Relaxed structures: CsAsI4

In CsAsI4, every I atom was replaced by Cl or Br. Each began in the structure of CsAsI4, and the atoms and the lattice relaxed within its symmetry.

CsAsI4 (Cmmm), unstable to distortion according to a learned potential, relaxed in LDA (CP2K):
{"group": "Cmmm", "cell": {"a": 11.311, "b": 11.334, "c": 4.312}, "sites": [["As", "2b", 0, 0.5, 0], ["Cs", "2d", 0, 0, 0.5], ["I", "4g", 0.2478, 0.5, 0], ["I", "4j", 0, 0.3301, 0.5]]}

CsAsCl4 (Cmmm), unstable to distortion according to a learned potential, relaxed in PBEsol (VASP):
{"group": "Cmmm", "cell": {"a": 10.179, "b": 10.331, "c": 3.885}, "sites": [["As", "2b", 0, 0.5, 0], ["Cl", "4g", 0.2375, 0.5, 0], ["Cl", "4j", 0, 0.3377, 0.5], ["Cs", "2d", 0, 0, 0.5]]}

CsAsCl4 (Cmmm), unstable to distortion according to a learned potential, relaxed in LDA (CP2K):
{"group": "Cmmm", "cell": {"a": 10.028, "b": 10.063, "c": 3.845}, "sites": [["As", "2b", 0, 0.5, 0], ["Cl", "4g", 0.2398, 0.5, 0], ["Cl", "4j", 0, 0.3336, 0.5], ["Cs", "2d", 0, 0, 0.5]]}

CsAsBr4 (Cmmm), unstable to distortion according to a learned potential, relaxed in PBEsol (VASP):
{"group": "Cmmm", "cell": {"a": 10.718, "b": 10.898, "c": 4.061}, "sites": [["As", "2b", 0, 0.5, 0], ["Br", "4g", 0.2409, 0.5, 0], ["Br", "4j", 0, 0.3359, 0.5], ["Cs", "2d", 0, 0, 0.5]]}

CsAsBr4 (Cmmm), unstable to distortion according to a learned potential, relaxed in LDA (CP2K):
{"group": "Cmmm", "cell": {"a": 10.564, "b": 10.612, "c": 4.032}, "sites": [["As", "2b", 0, 0.5, 0], ["Br", "4g", 0.2433, 0.5, 0], ["Br", "4j", 0, 0.3315, 0.5], ["Cs", "2d", 0, 0, 0.5]]}

CsAsBr4 (Cmmm), held on the lattice of CsAsI4, relaxed in r2SCAN (VASP):
{"group": "Cmmm", "cell": {"a": 11.696, "b": 11.799, "c": 4.379}, "sites": [["As", "2b", 0, 0.5, 0], ["Br", "4g", 0.2252, 0.5, 0], ["Br", "4j", 0, 0.3517, 0.5], ["Cs", "2d", 0, 0, 0.5]]}

CsAsBr4 (Cmmm), held on the lattice of CsAsI4, relaxed in PBEsol (VASP):
{"group": "Cmmm", "cell": {"a": 11.505, "b": 11.666, "c": 4.319}, "sites": [["As", "2b", 0, 0.5, 0], ["Br", "4g", 0.2281, 0.5, 0], ["Br", "4j", 0, 0.3517, 0.5], ["Cs", "2d", 0, 0, 0.5]]}

CsAsBr4 (Cmmm), held on the lattice of CsAsI4, relaxed in LDA (CP2K):
{"group": "Cmmm", "cell": {"a": 11.311, "b": 11.333, "c": 4.312}, "sites": [["As", "2b", 0, 0.5, 0], ["Br", "4g", 0.2315, 0.5, 0], ["Br", "4j", 0, 0.3472, 0.5], ["Cs", "2d", 0, 0, 0.5]]}
